Relaxed structures from a DFT study of these cases:
- an O vacancy near the interface of amorphous Al2O3 on amorphous InGaZn4O7
- an O vacancy with added H near the interface of amorphous Al2O3 on amorphous InGaZn4O7

They can include metastable forms and reference structures, such as a clean host or a free molecule. Learned potentials proposed many of the starting structures, and made any amorphous part.

A periodic cell (Al52Ga11HIn11O154Zn44, charge +3), relaxed in r2SCAN:
273
Lattice="11 0 0 0 11 0 0 0 25.5228" pbc="T T T"
Al 3.666 1.364 0.007
Zn 3.54 4.337 0.057
Zn 0.611 1.354 0.229
O 5.481 3.794 0.168
O 8.636 7.766 0.212
Al 10.72 4.56 0.342
Zn 2.277 6.97 0.394
Zn 5.139 8.641 0.422
Ga 6.676 0.496 0.518
Zn 10.563 7.876 0.554
O 7.072 9.734 0.566
In 7.63 5.834 0.712
O 3.248 8.835 0.8
Zn 8.627 2.338 1.386
O 3.014 5.58 1.425
O 6.049 7.212 1.454
O 3.934 1.922 1.661
O 10.439 1.59 1.81
O 6.884 1.389 2.104
O 7.77 3.997 2.065
O 10.876 4.465 2.133
O 0.909 7.598 2.12
In 7.774 8.467 2.144
In 5.71 3.213 2.268
Zn 4.479 6.525 2.372
Zn 1.374 5.681 2.576
O 8.708 6.604 2.576
Zn 2.397 8.913 2.634
Zn 10.692 10.912 2.721
Ga 3.055 0.993 3
O 9.572 9.365 2.965
O 1.673 10.709 2.977
Zn 0.333 2.785 3.187
O 4.899 4.901 3.323
In 8.955 4.827 3.647
Zn 10.534 7.711 3.562
O 3.818 7.919 3.614
O 6.98 9.633 3.652
O 4.403 0.01 3.763
Zn 6.325 0.649 3.827
O 2.171 2.447 3.805
O 5.473 2.527 4.373
O 1.972 5.499 4.442
Zn 5.266 9.011 4.403
In 3.445 3.874 4.641
Ga 8.678 10.074 4.598
O 10.305 0.231 4.745
O 10.218 3.41 4.727
Zn 5.756 5.817 4.823
O 0.983 8.466 4.854
O 9.968 6.375 5.03
Zn 1.101 10.432 5.011
Zn 2.642 7.322 5.082
O 7.684 0.497 5.341
O 7.576 5.059 5.273
O 6.395 7.453 5.541
Zn 4.282 0.62 5.625
In 0.397 4.891 5.739
O 8.967 8.732 5.833
Zn 9.443 1.598 5.912
Ga 8.18 6.934 5.861
O 2.427 0.295 6.131
In 6.449 3.31 6.146
O 4.651 4.715 6.075
O 4.993 9.822 6.16
In 10.83 8.092 6.601
O 1.822 3.607 6.655
O 3.279 7.751 6.841
Zn 6.593 10.866 6.835
Zn 1.467 1.686 6.943
O 5.373 1.535 6.999
O 8.213 2.523 7.135
Zn 5.335 8.197 7.181
Zn 2.878 9.665 7.328
O 0.618 6.255 7.391
O 10.707 1.467 7.611
O 8.728 6.958 7.699
O 0.895 9.442 7.692
Zn 4.643 5.158 7.957
O 6.242 4.104 8.2
Zn 2.345 6.91 8.276
O 6.647 9.695 8.356
Zn 4.2 1.289 8.514
Zn 9.733 2.924 8.486
Ga 1.949 3.879 8.501
O 5.547 6.815 8.496
Zn 7 2.379 8.689
Zn 7.268 5.755 8.674
Zn 0.107 10.853 8.719
Zn 10.269 5.85 8.818
O 2.53 2.176 8.94
O 3.782 10.418 8.909
In 8.271 8.625 8.99
O 3.091 5.151 9.133
O 8.786 4.622 9.196
O 0.328 4.043 9.336
O 9.439 10.232 9.544
O 5.684 1.55 9.85
O 2.491 7.675 9.992
Zn 5.626 10.361 9.976
O 8.612 2.197 10.125
O 10.54 7.184 10.201
O 7.5 7.188 10.31
Zn 5.483 7.354 10.345
O 1.037 10.998 10.47
Ga 8.582 0.433 10.649
In 2.804 9.689 10.663
Ga 8.345 3.939 10.859
In 2.138 1.76 10.973
Ga 1.103 7.331 11.124
Zn 3.452 5.285 11.164
O 4.781 8.969 11.156
O 7.115 10.558 11.232
Ga 5.453 2.594 11.316
Zn 0.245 4.412 11.255
O 6.65 4.02 11.497
Zn 9.02 7.029 11.462
O 3.776 3.354 11.639
O 3.563 0.462 11.702
O 9.464 5.074 11.823
Zn 10.847 9.958 11.805
O 1.525 5.686 12.013
O 4.886 6.331 11.955
O 0.652 2.699 12.119
O 1.374 8.818 12.188
O 9.541 0.392 12.256
O 9.323 8.714 12.435
Zn 6.408 5.576 12.835
Zn 7.75 9.852 12.835
Zn 4.649 8.245 12.909
O 5.78 1.676 13.001
Ga 10.167 1.928 12.996
Al 4.254 0.596 13.304
O 8.683 2.999 13.376
H 2.168 7.989 13.453
Zn 4.262 3.439 13.719
Zn 9.231 4.99 13.764
O 2.744 7.236 13.777
Al 1.466 5.706 13.876
O 7.866 6.536 13.867
O 4.449 10.05 14.029
Ga 7.058 2.525 14.088
Zn 1.666 2.594 14.139
Zn 9.585 7.906 14.094
O 3.366 1.758 14.234
O 6.109 4.179 14.324
O 0.072 4.39 14.302
O 2.75 4.473 14.338
O 0.179 1.351 14.389
O 0.172 6.923 14.371
O 5.259 7.705 14.716
O 7.22 9.59 14.655
Al 3.581 7.11 15.345
Al 7.126 7.688 15.297
O 7.356 1.506 15.639
Al 4.911 9.446 15.616
O 9.497 10.614 15.941
Al 7.698 10.762 15.921
Al 10.546 1.026 15.967
Al 10.822 3.911 15.978
O 1.944 6.092 16.045
O 8.955 7.989 15.972
Al 5.946 4.703 16.087
Al 0.296 6.762 16.125
O 4.614 3.312 16.249
Al 2.963 4.354 16.215
O 1.477 3.248 16.323
O 4.324 5.755 16.277
O 9.735 2.594 16.383
O 3.405 8.598 16.355
O 6.907 6.285 16.453
O 10.155 5.453 16.656
O 5.178 10.979 16.654
O 7.502 4.009 16.816
O 6.254 8.722 16.793
O 0.499 8.354 16.919
Al 9.899 9.161 16.904
Al 4.832 1.741 17.068
O 0.685 0.658 17.163
Al 7.94 2.335 17.271
Al 8.487 5.371 17.473
Al 1.629 1.999 17.628
Al 2.137 8.713 17.644
O 7.634 10.863 17.734
O 3.291 1.504 17.946
Al 3.652 6.087 17.983
Al 6.478 7.367 18.024
O 6.217 2.238 18.144
O 3.026 4.489 18.093
Al 6.035 10.163 18.117
O 2.552 7.269 18.585
O 9.588 9.415 18.626
O 9.037 1.805 18.69
O 5.2 6.328 18.691
O 7.894 6.547 18.705
O 2.268 10.039 18.752
O 1.027 2.886 19.015
O 9.203 4.429 18.97
Al 8.997 0.08 19.19
O 5.975 8.722 19.183
Al 3.367 0.315 19.283
Al 10.232 3.015 19.28
O 5.114 0.096 19.41
Al 5.83 2.968 19.697
Al 2.534 4.073 19.784
O 1.159 5.347 20.032
Al 10.018 8.356 19.986
O 6.597 4.522 20.105
O 0.752 8.419 20.129
O 4.028 2.976 20.168
Al 8.343 5.489 20.171
O 10.676 0.295 20.277
Al 1.984 7.032 20.336
Al 5.355 5.737 20.357
Al 1.143 10.15 20.394
O 9.623 6.761 20.502
O 7.813 10.886 20.505
O 3.644 5.483 20.659
Al 5.062 8.522 20.681
O 2.445 0.35 20.786
Al 6.162 0.272 20.962
O 10.463 3.085 21.047
O 3.326 8.274 20.998
O 6.051 2.015 21.163
O 5.923 7.077 21.319
Al 0.486 4.521 21.432
O 9.341 9.049 21.457
Al 10.783 1.436 21.719
O 5.356 9.884 21.707
Al 4.459 2.543 21.888
O 2.107 3.82 21.908
O 8.351 5.524 22.022
O 1.842 6.625 22.139
Al 9.069 7.291 22.175
Al 8.491 10.457 22.169
O 0.905 10.074 22.377
O 9.269 1.111 22.523
Al 3.283 5.312 22.524
Al 2.384 0.278 22.583
O 4.042 1.062 22.726
O 4.756 4.058 22.797
Al 2.994 8.031 22.787
O 1.141 1.619 22.9
O 6.888 0.265 22.955
O 10.747 4.882 22.993
O 7.692 7.84 23.11
O 4.226 6.787 23.198
Al 6.017 7.177 23.2
O 10.478 7.533 23.265
O 7.555 3.349 23.416
Al 8.921 4.592 23.379
Al 5.107 10.49 23.42
Al 7.926 1.627 23.544
Al 10.716 9.295 23.52
O 3.268 9.812 23.488
Al 1.667 3.248 23.718
Al 0.818 6.363 23.683
O 9.049 9.911 23.828
Al 6.048 4.17 24.052
O 2.272 5.041 24.051
O 5.78 8.832 24.127
O 1.947 7.857 24.246
O 6.558 5.821 24.29
O 3.08 2.713 24.643
Al 7.79 8.876 24.573
O 5.083 0.39 25.08
O 0.441 3.154 25.073
Al 2.171 9.57 25.055
O 9.095 4.706 25.155
O 0.352 9.531 25.199
O 8.057 1.439 25.265
O 0.374 6.139 25.447
O 2.219 0.334 25.475

A periodic cell (Al52Ga11HIn11O154Zn44, charge +1), relaxed in r2SCAN:
273
Lattice="11 0 0 0 11 0 0 0 25.5228" pbc="T T T"
Al 3.601 1.308 0.058
Zn 3.521 4.322 0.065
O 5.47 3.808 0.174
O 8.561 7.727 0.186
Zn 0.544 1.287 0.253
Al 10.677 4.514 0.356
Zn 2.23 6.944 0.411
Zn 5.082 8.608 0.412
Ga 6.621 0.471 0.518
Zn 10.507 7.851 0.489
O 6.988 9.7 0.576
In 7.573 5.793 0.696
O 3.195 8.811 0.794
Zn 8.588 2.288 1.416
O 2.978 5.558 1.441
O 6.007 7.176 1.445
O 3.918 1.857 1.703
O 10.397 1.55 1.844
O 6.843 1.36 2.107
O 7.741 3.968 2.074
O 10.844 4.435 2.144
O 0.868 7.58 2.095
In 7.741 8.439 2.137
In 5.672 3.188 2.283
Zn 4.439 6.507 2.385
Zn 1.335 5.667 2.585
O 8.686 6.581 2.559
Zn 2.352 8.901 2.641
Zn 10.716 10.884 2.796
O 9.54 9.355 2.947
O 1.663 10.682 3.021
Ga 3.034 0.957 3.076
Zn 0.317 2.756 3.193
O 4.858 4.879 3.33
In 8.934 4.812 3.648
Zn 10.491 7.695 3.551
O 3.795 7.916 3.612
O 6.953 9.613 3.638
O 2.152 2.445 3.817
O 4.399 10.986 3.82
Zn 6.304 0.64 3.853
O 5.469 2.523 4.386
O 1.944 5.483 4.443
Zn 5.255 8.991 4.425
Ga 8.642 10.054 4.588
O 10.195 3.382 4.724
In 3.417 3.86 4.688
O 10.276 0.198 4.776
Zn 5.731 5.782 4.821
O 0.924 8.403 4.849
O 9.947 6.327 5.034
Zn 2.599 7.314 5.065
Zn 0.999 10.355 5.23
O 7.676 0.489 5.337
O 7.558 5.046 5.273
O 6.352 7.418 5.54
Zn 4.319 0.576 5.695
In 0.373 4.859 5.75
O 8.923 8.678 5.776
Zn 9.446 1.622 5.904
Ga 8.127 6.905 5.896
O 2.448 0.312 6.124
O 4.649 4.701 6.099
In 6.457 3.29 6.171
O 5.107 9.81 6.192
In 10.746 7.992 6.607
O 1.85 3.639 6.652
O 3.268 7.79 6.804
Zn 6.668 10.871 6.907
O 5.419 1.529 7.021
Zn 1.553 1.709 7.007
O 8.223 2.53 7.134
Zn 5.335 8.196 7.204
Zn 2.826 9.668 7.337
O 0.603 6.211 7.416
O 0.762 9.586 7.417
O 10.735 1.565 7.573
O 8.768 6.973 7.715
Zn 4.711 5.187 7.978
O 6.284 4.117 8.204
Zn 2.366 6.87 8.213
Zn 9.74 2.96 8.524
Ga 1.992 3.924 8.508
O 5.633 6.842 8.509
O 6.809 9.778 8.473
Zn 4.265 1.283 8.554
Zn 0.063 10.923 8.623
Zn 7.042 2.421 8.758
Zn 7.329 5.723 8.822
O 3.818 10.421 8.816
O 2.59 2.212 8.879
Zn 10.283 5.809 8.93
O 3.138 5.207 9.114
In 8.384 8.613 9.12
O 8.822 4.58 9.324
O 0.417 4.062 9.426
O 9.549 10.245 9.696
O 2.398 7.815 9.829
O 5.722 1.523 9.915
O 8.612 2.177 10.07
Zn 5.787 10.405 10.103
O 10.498 7.253 10.191
O 1.121 0.09 10.278
O 7.573 7.192 10.404
Zn 5.571 7.39 10.367
In 2.845 9.758 10.565
Ga 8.623 0.504 10.784
In 2.142 1.834 10.942
Ga 1.115 7.381 11.045
Ga 8.398 3.837 11.079
O 4.79 9.009 11.082
Zn 3.5 5.267 11.192
Ga 5.426 2.648 11.332
O 6.588 4.104 11.348
Zn 0.343 4.485 11.374
O 7.242 10.534 11.415
O 3.719 3.338 11.54
Zn 10.843 10.05 11.47
O 3.531 0.478 11.684
Zn 9.055 7.11 11.683
O 9.553 5.103 11.854
O 4.907 6.368 11.921
O 1.665 5.823 12.006
O 1.376 8.9 12.053
O 0.716 2.743 12.185
O 9.728 0.486 12.288
O 9.645 8.728 12.558
O 8.428 2.75 12.813
Zn 6.426 5.556 12.777
Zn 4.46 8.281 12.823
Zn 8.207 9.902 12.967
O 5.664 1.778 13.065
Ga 10.15 2.134 13.158
Al 4.206 0.592 13.288
O 7.886 6.516 13.706
Zn 9.539 5.482 13.803
Zn 0.335 8.858 13.817
Al 1.863 6.031 13.906
O 3.08 7.313 13.901
Zn 4.309 3.308 13.96
O 4.557 10.053 13.974
Ga 7.115 2.549 14.053
Zn 1.631 2.618 14.085
O 2.703 4.421 14.21
O 0.171 6.759 14.161
O 3.261 1.651 14.271
O 10.38 3.852 14.332
O 6.193 4.186 14.321
O 0.11 1.402 14.526
O 5.677 7.892 14.635
O 7.344 10.104 14.687
Al 7.443 7.421 15.203
Al 4.114 7.287 15.271
Al 5.686 9.691 15.27
Al 0.255 10.855 15.262
O 7.684 1.73 15.655
O 1.731 5.947 15.914
Al 8.066 0.04 15.98
Al 10.671 3.744 16.036
O 4.357 5.702 16.048
Al 0.102 6.717 15.973
O 9.05 7.778 15.975
O 4.62 3.254 16.14
Al 2.831 4.459 16.093
Al 5.953 4.653 16.082
O 9.718 10.496 16.136
O 1.436 3.243 16.192
O 6.887 6.25 16.416
O 5.307 0.042 16.538
O 10.065 5.386 16.576
O 3.508 8.048 16.729
O 1.082 0.454 16.786
O 6.468 8.803 16.777
O 7.445 4.014 16.946
Al 4.832 1.727 17.026
O 0.438 8.2 16.989
Al 9.806 8.954 16.994
O 9.868 2.732 17.182
Al 1.634 2.022 17.437
H 1.472 10.799 17.429
Al 7.969 2.385 17.481
Al 8.487 5.349 17.518
Al 3.606 6.313 17.703
Al 2.065 8.47 17.713
O 7.69 10.994 17.745
O 3.27 1.467 17.872
O 3.043 4.619 17.921
Al 6.462 7.399 17.957
Al 6.074 10.167 18.009
O 6.146 2.243 18.156
O 5.123 6.369 18.571
O 2.18 10.003 18.575
O 7.822 6.546 18.696
O 2.415 7.101 18.703
O 9.478 9.354 18.691
O 1.09 2.83 18.887
O 9.182 4.496 19.044
O 8.784 1.831 19.078
Al 10.189 3.004 19.062
O 5.917 8.74 19.126
Al 8.911 0.069 19.247
Al 3.322 0.26 19.195
O 5.068 0.062 19.319
Al 2.51 4.091 19.535
Al 5.765 2.983 19.694
O 3.949 3.004 20.087
O 6.505 4.548 20.103
O 1.136 5.217 20.066
O 0.723 8.36 20.143
Al 9.985 8.38 20.066
O 10.658 0.205 20.243
Al 8.256 5.502 20.186
Al 5.254 5.777 20.235
Al 1.97 6.902 20.389
O 9.473 6.827 20.531
Al 1.094 10.066 20.465
O 7.724 10.725 20.547
Al 5.011 8.534 20.633
O 2.437 0.232 20.725
O 3.581 5.474 20.663
Al 6.078 0.254 20.885
O 10.519 2.984 20.908
O 3.278 8.254 21.001
O 5.919 1.982 21.137
O 5.859 7.076 21.259
Al 0.532 4.321 21.432
O 9.47 9.092 21.615
Al 10.711 1.393 21.655
O 5.273 9.898 21.68
Al 4.292 2.561 21.841
O 2.156 3.71 22.026
O 8.329 5.483 22.055
O 1.805 6.568 22.165
Al 9.024 7.226 22.22
Al 8.39 10.41 22.219
O 0.907 10.006 22.362
O 9.204 1.07 22.496
Al 3.261 5.255 22.536
Al 2.337 0.24 22.554
O 3.945 1.066 22.709
O 4.715 4.018 22.807
Al 2.959 7.998 22.788
O 1.065 1.551 22.877
O 6.819 0.248 22.989
O 10.748 4.755 22.971
O 7.627 7.869 23.046
Al 5.965 7.153 23.149
O 4.192 6.752 23.185
O 10.426 7.442 23.305
O 7.527 3.31 23.413
Al 8.921 4.519 23.373
Al 10.607 9.248 23.423
Al 5.05 10.493 23.404
O 3.227 9.789 23.491
Al 7.881 1.59 23.552
Al 0.799 6.292 23.694
Al 1.631 3.187 23.761
O 8.96 9.899 23.884
Al 6.019 4.149 24.032
O 2.248 5.013 24.094
O 5.729 8.807 24.112
O 6.524 5.809 24.252
O 1.921 7.809 24.251
Al 7.697 8.85 24.573
O 3.026 2.67 24.715
Al 2.105 9.529 25.034
O 5.025 0.371 25.079
O 0.387 3.095 25.097
O 9.06 4.67 25.149
O 0.285 9.489 25.114
O 8.013 1.414 25.276
O 2.155 0.282 25.507
O 0.328 6.089 25.452

A periodic cell (Al52Ga11HIn11O154Zn44, charge +1), relaxed in r2SCAN:
273
Lattice="11 0 0 0 11 0 0 0 25.5228" pbc="T T T"
O 2.172 0.302 0.007
Al 3.616 1.331 0.07
Zn 3.562 4.36 0.079
O 5.511 3.852 0.174
O 8.57 7.746 0.191
Zn 0.549 1.297 0.254
Al 10.684 4.547 0.378
Zn 2.247 6.958 0.394
Zn 5.087 8.635 0.41
Ga 6.639 0.491 0.526
Zn 10.518 7.879 0.476
O 6.999 9.721 0.598
In 7.572 5.808 0.685
O 3.198 8.82 0.792
Zn 8.608 2.303 1.422
O 2.99 5.585 1.449
O 6.011 7.196 1.436
O 3.949 1.877 1.713
O 10.408 1.562 1.852
O 6.867 1.378 2.116
O 7.757 3.981 2.072
O 0.867 7.605 2.088
In 7.745 8.448 2.147
O 10.846 4.467 2.162
In 5.691 3.203 2.287
Zn 4.455 6.526 2.387
Zn 1.344 5.699 2.585
O 8.683 6.592 2.556
Zn 2.354 8.912 2.643
Zn 10.725 10.898 2.81
O 9.542 9.37 2.96
O 1.673 10.697 3.023
Ga 3.043 0.97 3.07
Zn 0.326 2.776 3.192
O 4.88 4.895 3.331
In 8.942 4.83 3.648
Zn 10.5 7.71 3.551
O 3.799 7.927 3.613
O 6.956 9.609 3.658
Zn 6.322 0.633 3.841
O 2.162 2.463 3.805
O 4.414 10.992 3.801
O 5.456 2.523 4.396
O 1.95 5.497 4.442
Zn 5.24 9.014 4.433
Ga 8.653 10.057 4.602
O 10.202 3.396 4.724
In 3.424 3.88 4.675
O 10.285 0.204 4.787
Zn 5.734 5.816 4.829
O 0.939 8.414 4.842
O 9.952 6.343 5.032
Zn 2.611 7.323 5.071
Zn 1.018 10.368 5.247
O 7.675 0.488 5.34
O 7.56 5.065 5.268
O 6.368 7.443 5.561
Zn 4.343 0.646 5.66
In 0.377 4.875 5.748
O 8.939 8.691 5.8
Zn 9.451 1.634 5.897
Ga 8.142 6.915 5.906
O 2.477 0.355 6.106
O 4.65 4.721 6.09
In 6.461 3.314 6.161
O 5.044 9.832 6.198
In 10.771 8.014 6.609
O 1.852 3.655 6.651
O 3.294 7.781 6.806
Zn 6.649 10.867 6.891
O 5.437 1.541 7.033
Zn 1.548 1.724 6.992
O 8.225 2.547 7.113
Zn 5.386 8.219 7.227
Zn 2.922 9.692 7.282
O 0.602 6.226 7.417
O 0.819 9.608 7.386
O 10.736 1.568 7.566
O 8.763 6.962 7.726
Zn 4.702 5.198 7.969
O 6.269 4.116 8.196
Zn 2.372 6.884 8.208
O 6.766 9.704 8.415
Zn 4.251 1.31 8.545
Zn 9.732 2.962 8.506
Ga 1.984 3.932 8.508
O 5.63 6.835 8.523
Zn 0.08 10.916 8.598
Zn 7.019 2.412 8.728
Zn 7.317 5.714 8.824
O 3.835 10.438 8.83
O 2.574 2.217 8.881
Zn 10.267 5.811 8.921
O 3.133 5.212 9.113
In 8.359 8.593 9.134
O 8.811 4.569 9.314
O 0.405 4.066 9.416
O 9.547 10.226 9.636
O 2.368 7.821 9.826
O 5.71 1.52 9.908
O 8.59 2.158 10.03
Zn 5.731 10.383 10.041
O 10.479 7.236 10.203
O 1.1 0.082 10.276
O 7.564 7.17 10.423
Zn 5.566 7.38 10.381
In 2.816 9.757 10.552
Ga 8.6 0.474 10.711
In 2.124 1.829 10.942
Ga 1.098 7.369 11.046
Ga 8.376 3.808 11.053
O 4.756 8.995 11.072
Zn 3.496 5.258 11.183
Ga 5.408 2.643 11.324
O 6.571 4.1 11.339
O 7.237 10.452 11.306
Zn 0.332 4.465 11.365
O 3.702 3.33 11.537
Zn 10.823 10.029 11.463
O 3.499 0.463 11.689
Zn 9.051 7.081 11.701
O 9.534 5.064 11.839
O 4.89 6.365 11.937
O 1.663 5.804 11.985
O 1.347 8.886 12.066
O 9.672 0.451 12.234
O 0.688 2.723 12.186
O 9.62 8.715 12.563
O 8.402 2.717 12.776
Zn 6.412 5.547 12.775
Zn 4.404 8.283 12.805
Zn 8.178 9.909 12.911
O 5.652 1.759 13.043
Ga 10.12 2.071 13.137
Al 4.201 0.576 13.279
O 7.888 6.486 13.723
Zn 9.466 5.335 13.776
Zn 0.281 8.784 13.829
Al 1.829 6.004 13.882
O 3.058 7.287 13.896
Ga 7.093 2.541 14.027
Zn 4.285 3.3 13.983
O 4.558 10.035 13.966
Zn 1.602 2.524 14.099
O 0.096 6.653 14.07
O 2.651 4.391 14.209
O 3.27 1.632 14.279
O 6.18 4.181 14.311
O 0.107 1.256 14.437
O 10.3 3.726 14.36
O 7.338 10.125 14.639
O 5.694 7.89 14.664
Al 4.122 7.273 15.24
Al 7.462 7.396 15.219
Al 5.705 9.68 15.252
Al 0.287 10.779 15.318
O 7.64 1.734 15.626
Al 8.055 0.06 15.939
O 1.627 5.949 15.875
Al 10.942 6.655 15.864
O 4.315 5.696 16.034
O 9.18 7.677 15.97
O 4.638 3.232 16.129
Al 10.626 3.635 16.057
Al 2.715 4.449 16.067
Al 5.936 4.622 16.085
O 9.675 10.439 16.107
O 1.394 3.137 16.18
O 6.88 6.224 16.409
O 5.328 0.002 16.548
O 10.034 5.292 16.577
O 1.159 0.197 16.745
O 3.571 8.106 16.684
O 6.67 8.806 16.769
Al 4.824 1.711 17.02
O 7.414 3.972 16.982
Al 9.714 8.962 17.027
O 9.8 2.64 17.205
O 0.406 8.068 17.235
Al 1.587 1.75 17.338
Al 7.911 2.311 17.53
Al 8.474 5.278 17.543
O 7.713 0.108 17.733
Al 3.6 6.303 17.683
Al 2.25 8.661 17.712
O 3.28 1.467 17.872
O 2.98 4.634 17.856
Al 6.473 7.387 17.944
Al 6.12 10.2 18.024
H 0.419 7.563 18.083
O 6.101 2.245 18.186
O 5.119 6.358 18.55
O 2.414 7.164 18.646
O 7.823 6.518 18.678
O 9.415 9.356 18.713
O 1.061 2.712 18.771
O 2.34 9.972 18.82
Al 10.181 2.965 19.072
O 9.221 4.499 19.074
O 5.872 8.743 19.071
O 8.745 1.861 19.178
O 5.115 0.091 19.346
Al 8.935 0.103 19.293
Al 3.369 0.347 19.262
Al 2.387 3.907 19.331
Al 5.716 3.025 19.709
O 1.223 5.128 20.038
O 3.883 3.064 20.05
O 6.502 4.578 20.119
O 0.716 8.344 20.108
Al 9.988 8.466 20.131
O 10.677 0.17 20.232
Al 8.274 5.521 20.194
Al 5.274 5.833 20.245
Al 2.094 6.853 20.378
Al 1.218 10.053 20.412
O 9.412 6.913 20.525
Al 5.005 8.598 20.626
O 7.72 10.726 20.564
O 3.626 5.618 20.73
O 2.429 0.383 20.772
Al 6.089 0.321 20.931
O 10.626 2.947 20.893
O 3.269 8.309 21.007
O 5.824 2.038 21.155
O 5.885 7.152 21.251
Al 0.635 4.276 21.446
Al 10.753 1.355 21.663
O 9.504 9.146 21.68
O 5.26 9.95 21.689
Al 4.154 2.638 21.859
O 2.255 3.662 22.085
O 8.385 5.487 22.06
O 1.801 6.569 22.152
Al 9.023 7.232 22.239
Al 8.384 10.439 22.246
O 0.945 10.011 22.339
O 9.219 1.09 22.488
Al 2.334 0.278 22.586
Al 3.306 5.312 22.559
O 3.928 1.12 22.769
O 4.73 4.071 22.814
Al 2.949 8.045 22.786
O 1.048 1.561 22.948
O 6.818 0.305 22.97
O 10.809 4.723 22.965
Al 5.97 7.209 23.148
O 7.64 7.904 23.052
O 4.199 6.826 23.207
O 10.432 7.448 23.307
O 7.557 3.339 23.408
Al 8.973 4.516 23.372
Al 10.609 9.271 23.399
Al 5.042 10.542 23.415
O 3.235 9.819 23.509
Al 7.902 1.622 23.554
Al 0.815 6.31 23.691
Al 1.64 3.218 23.813
O 8.956 9.938 23.912
Al 6.045 4.183 24.017
O 2.272 5.054 24.104
O 5.752 8.86 24.117
O 6.532 5.85 24.236
O 1.913 7.834 24.241
Al 7.705 8.876 24.591
O 3.034 2.712 24.766
Al 2.109 9.553 25.04
O 5.043 0.398 25.094
O 0.399 3.124 25.141
O 9.08 4.699 25.144
O 0.29 9.523 25.096
O 8.023 1.439 25.278
O 0.341 6.111 25.451
